Relaxed structures: Cmcm YSi(111) on P21/c Bi2O3(010)

4 cells of YSi(111) on 3 of Bi2O3(010), with [01-1] along [10-1]; the film is strained by −0.6% and −2.9% in the plane and +0.4% along its normal. The learned potential PET-MAD placed the film on the substrate, for up to three pairs of terminations. DFT then relaxed up to 6 Å on each side of the interface, with the rest of the substrate held and the rest of the film rigid, and the same atoms of each slab alone.

The interface (60 Bi, 90 O, 40 Si and 40 Y atoms), relaxed in r2SCAN+rVV10:
230
Lattice="8.7405 6.8692 0 -8.8677 6.8692 0 0 0 48" pbc="T T F"
O -5.339 4.808 7.228
O 0.53 4.808 7.228
O -2.468 11.677 7.228
Bi -3.506 5.796 7.291
Bi 2.363 5.796 7.291
Bi -0.635 12.665 7.291
O -2.486 4.24 8.285
O 3.384 4.24 8.285
O 0.385 11.11 8.285
Bi -5.436 8.687 8.421
Bi 0.433 8.687 8.421
Bi 6.302 8.687 8.421
O -7.369 6.897 8.568
O -1.5 6.897 8.568
O 4.369 6.897 8.568
O -4.286 6.756 9.036
O 1.583 6.756 9.036
O 7.453 6.756 9.036
Bi -0.533 4.848 9.057
Bi 5.336 4.847 9.057
Bi 2.338 11.717 9.057
O -0.558 2.51 9.176
O -3.557 9.379 9.176
O 2.313 9.379 9.176
Bi 0.516 0.858 10.238
Bi -2.483 7.727 10.238
Bi 3.387 7.727 10.238
O 2.507 2.023 10.294
O -0.491 8.892 10.294
O 5.378 8.892 10.294
O -2.007 5.469 11.247
O 3.863 5.469 11.247
O 0.865 12.339 11.247
Bi -3.908 4.389 11.342
Bi 1.961 4.389 11.342
Bi -1.037 11.258 11.342
O -4.909 6.01 12.444
O 0.961 6.01 12.444
O 6.83 6.01 12.444
Bi -5.054 8.404 12.459
Bi 0.816 8.404 12.459
Bi 6.685 8.404 12.459
O 0.051 3.356 12.572
O -2.947 10.225 12.572
O 2.922 10.225 12.572
O -3.05 3.513 13.086
O 2.82 3.513 13.086
O -0.178 10.383 13.086
Bi -6.812 5.334 13.199
Bi -0.943 5.334 13.199
Bi 4.927 5.334 13.199
O -6.957 7.728 13.214
O -1.088 7.728 13.214
O 4.781 7.728 13.214
Bi 0.916 2.506 14.336
Bi -2.082 9.375 14.336
Bi 3.787 9.376 14.336
O -1.03 1.423 14.449
O -4.029 8.292 14.449
O 1.841 8.292 14.449
O -5.464 4.857 15.238
O 0.405 4.857 15.238
O -2.593 11.726 15.238
Bi -3.518 5.941 15.351
Bi 2.351 5.941 15.351
Bi -0.647 12.81 15.351
Bi -2.378 1.9 16.488
O -2.524 4.293 16.473
O 3.346 4.293 16.473
Bi -5.377 8.769 16.488
Bi 0.493 8.769 16.488
O 0.348 11.163 16.473
O -7.483 6.948 16.601
O -1.614 6.948 16.601
O 4.255 6.948 16.601
O -4.383 6.79 17.115
O 1.487 6.79 17.115
O 7.356 6.79 17.115
O -0.475 2.576 17.243
Bi -0.62 4.969 17.228
Bi 5.249 4.969 17.228
O -3.473 9.445 17.243
O 2.396 9.445 17.243
Bi 2.251 11.839 17.228
Bi 0.52 0.928 18.365
Bi -2.479 7.798 18.365
Bi 3.391 7.798 18.365
O 2.466 2.012 18.478
O -0.532 8.881 18.478
O 5.337 8.881 18.478
O -1.968 5.447 19.266
O 3.901 5.447 19.266
O 0.903 12.316 19.266
Bi -3.914 4.363 19.38
Bi 1.955 4.363 19.38
Bi -1.043 11.232 19.38
O -4.909 6.01 20.502
O 0.961 6.01 20.502
O 6.83 6.01 20.502
Bi -5.054 8.404 20.517
Bi 0.816 8.404 20.517
Bi 6.685 8.404 20.517
O 0.051 3.356 20.63
O -2.947 10.225 20.63
O 2.922 10.225 20.63
O -3.05 3.513 21.144
O 2.82 3.513 21.144
O -0.178 10.383 21.144
Bi -0.951 5.343 21.212
Bi 4.922 5.36 21.244
O -6.982 7.746 21.169
O -1.115 7.725 21.153
O 4.774 7.72 21.195
Bi -6.799 5.338 21.269
Bi 0.867 2.422 22.373
Bi -2.022 9.402 22.364
Bi 3.851 9.422 22.411
O -1.052 1.421 22.528
O -3.999 8.294 22.464
O 1.616 8.487 22.626
O -5.358 4.678 23.3
O -2.694 11.584 23.319
Bi 2.293 5.804 23.389
Bi -0.631 12.903 23.36
Bi -3.288 5.857 23.505
O 0.415 4.713 23.553
O -7.363 6.801 23.975
Bi -5.28 8.641 24.193
O 0.476 11.11 24.252
O -1.489 6.931 24.39
O 3.332 4.305 24.455
Bi 0.586 8.933 24.465
O 4.274 6.943 24.639
O -2.425 4.325 24.717
O -4.546 6.745 24.975
Bi -6.45 5.216 25.06
O 1.497 6.754 25.124
O -3.555 9.444 25.091
Bi 5.272 4.863 25.209
O 7.392 6.598 25.197
O 2.496 9.432 25.256
Bi -2.13 1.7 25.42
Bi -0.624 5.316 25.368
Bi 3.219 7.668 26.254
O -0.578 2.42 26.72
Bi 1.688 1.973 26.753
O 5.43 7.971 27.102
Bi -2.888 8.611 27.091
O -5.041 8.176 27.736
O -0.059 7.739 28.14
Si 3.678 5.553 28.829
Y -4.655 6.291 28.813
Si -7.454 7.14 28.825
Y -0.299 2.738 28.885
Si -2.863 4.068 28.899
Y -2.512 11.289 28.941
Si -0.591 9.168 28.97
Y 1.917 7.846 29.123
Y 5.493 7.948 29.242
Y -5.463 9.539 29.435
Y -1.049 6.245 29.541
Si 3.733 10.272 29.728
Y 1.076 11.312 29.712
Si 1.564 4.98 29.802
Si 8.072 6.713 29.782
Si -2.764 8.461 29.99
Si -0.917 1.527 31.585
Si -5.326 4.965 31.595
Si 1.254 6.637 31.623
Si -3.141 10.151 31.61
Y 3.903 5.482 31.748
Y -2.684 3.772 31.768
Y -7.125 7.227 31.757
Y -0.5 8.926 31.874
Y 0.898 3.721 32.388
Y -3.545 7.176 32.426
Y 3.059 8.911 32.394
Y -1.366 12.335 32.38
Si 5.678 7.717 32.532
Si -5.325 9.426 32.538
Si -0.908 5.968 32.572
Si 1.278 11.158 32.585
Si 3.262 4.217 34.372
Si -1.172 7.652 34.372
Si 5.415 9.369 34.372
Si 0.981 12.804 34.372
Y -0.705 1.309 34.551
Y -5.138 4.744 34.551
Y 1.449 6.461 34.551
Y -2.985 9.896 34.551
Y -1.537 4.716 35.157
Y 5.05 6.433 35.157
Y -5.971 8.15 35.157
Y 0.616 9.867 35.157
Si 1.087 3.526 35.333
Si -3.346 6.961 35.333
Si 3.241 8.678 35.333
Si -1.193 12.113 35.333
Si 0.833 5.176 37.123
Si 7.42 6.894 37.123
Si -3.601 8.611 37.123
Si 2.986 10.328 37.123
Y 3.461 3.984 37.303
Y -0.973 7.418 37.303
Y 5.615 9.136 37.303
Y 1.181 12.57 37.303
Y 0.472 2.234 37.898
Y -3.962 5.668 37.898
Y 2.625 7.385 37.898
Y -1.809 10.82 37.898
Si -1.324 4.493 38.078
Si 5.263 6.21 38.078
Si -5.758 7.927 38.078
Si 0.83 9.644 38.078
Si 2.813 2.676 39.956
Y 1.064 4.975 40.03
Si -1.621 6.111 39.956
Y 7.651 6.692 40.03
Si 4.967 7.828 39.956
Y -3.37 8.409 40.03
Y 3.217 10.127 40.03
Si 0.533 11.262 39.956
Y -1.974 3.278 40.627
Y 4.613 4.995 40.627
Y -6.408 6.712 40.627
Y 0.179 8.43 40.627
Si 0.627 2.126 40.863
Si -3.807 5.561 40.863
Si 2.78 7.278 40.863
Si -1.654 10.713 40.863

The strained slab of Cmcm YSi(111) alone (40 Si and 40 Y atoms), relaxed in r2SCAN+rVV10:
80
Lattice="8.7405 6.8692 0 -8.8677 6.8692 0 0 0 25.6" pbc="T T F"
Si -3.124 3.629 6.762
Si 3.463 5.346 6.762
Si -7.558 7.064 6.762
Si -0.971 8.781 6.762
Y -0.486 2.491 6.992
Y -4.92 5.925 6.992
Y 1.668 7.643 6.992
Y -2.766 11.077 6.992
Y 3.045 2.511 7.606
Y -1.389 5.946 7.606
Y 5.198 7.663 7.606
Y 0.765 11.098 7.606
Si 1.29 4.822 7.671
Si 7.877 6.54 7.671
Si -3.144 8.257 7.671
Si 3.444 9.974 7.671
Si -1.156 1.301 9.564
Si -5.59 4.735 9.564
Si 0.998 6.453 9.564
Si -3.436 9.887 9.564
Y -2.956 3.549 9.723
Y 3.631 5.266 9.723
Y -7.39 6.984 9.723
Y -0.803 8.701 9.723
Y 0.639 3.525 10.326
Y -3.795 6.959 10.326
Y 2.792 8.677 10.326
Y -1.642 12.111 10.326
Si -1.168 5.759 10.511
Si 5.419 7.476 10.511
Si -5.602 9.194 10.511
Si 0.985 10.911 10.511
Si 2.997 3.979 12.32
Si -1.437 7.414 12.32
Si 5.15 9.131 12.32
Si 0.716 12.566 12.32
Y -0.97 1.071 12.499
Y -5.404 4.506 12.499
Y 1.184 6.223 12.499
Y -3.25 9.658 12.499
Y -1.802 4.478 13.105
Y 4.785 6.195 13.105
Y -6.236 7.912 13.105
Y 0.351 9.629 13.105
Si 0.822 3.288 13.281
Si -3.612 6.723 13.281
Si 2.976 8.44 13.281
Si -1.458 11.874 13.281
Si 0.568 4.938 15.071
Si 7.155 6.655 15.071
Si -3.866 8.373 15.071
Si 2.721 10.09 15.071
Y 3.196 3.746 15.251
Y -1.238 7.18 15.251
Y 5.349 8.898 15.251
Y 0.916 12.332 15.251
Y 0.206 1.995 15.846
Y -4.228 5.43 15.846
Y 2.36 7.147 15.846
Y -2.074 10.582 15.846
Si -1.589 4.255 16.026
Si 4.998 5.972 16.026
Si -6.023 7.689 16.026
Si 0.564 9.406 16.026
Si 2.548 2.438 17.904
Si -1.886 5.872 17.904
Si 4.702 7.59 17.904
Si 0.268 11.024 17.904
Y 0.798 4.737 17.978
Y 7.386 6.454 17.978
Y -3.635 8.171 17.978
Y 2.952 9.889 17.978
Y -2.24 3.04 18.575
Y 4.348 4.757 18.575
Y -6.673 6.474 18.575
Y -0.086 8.191 18.575
Si 0.361 1.888 18.81
Si -4.072 5.323 18.81
Si 2.515 7.04 18.81
Si -1.919 10.475 18.81
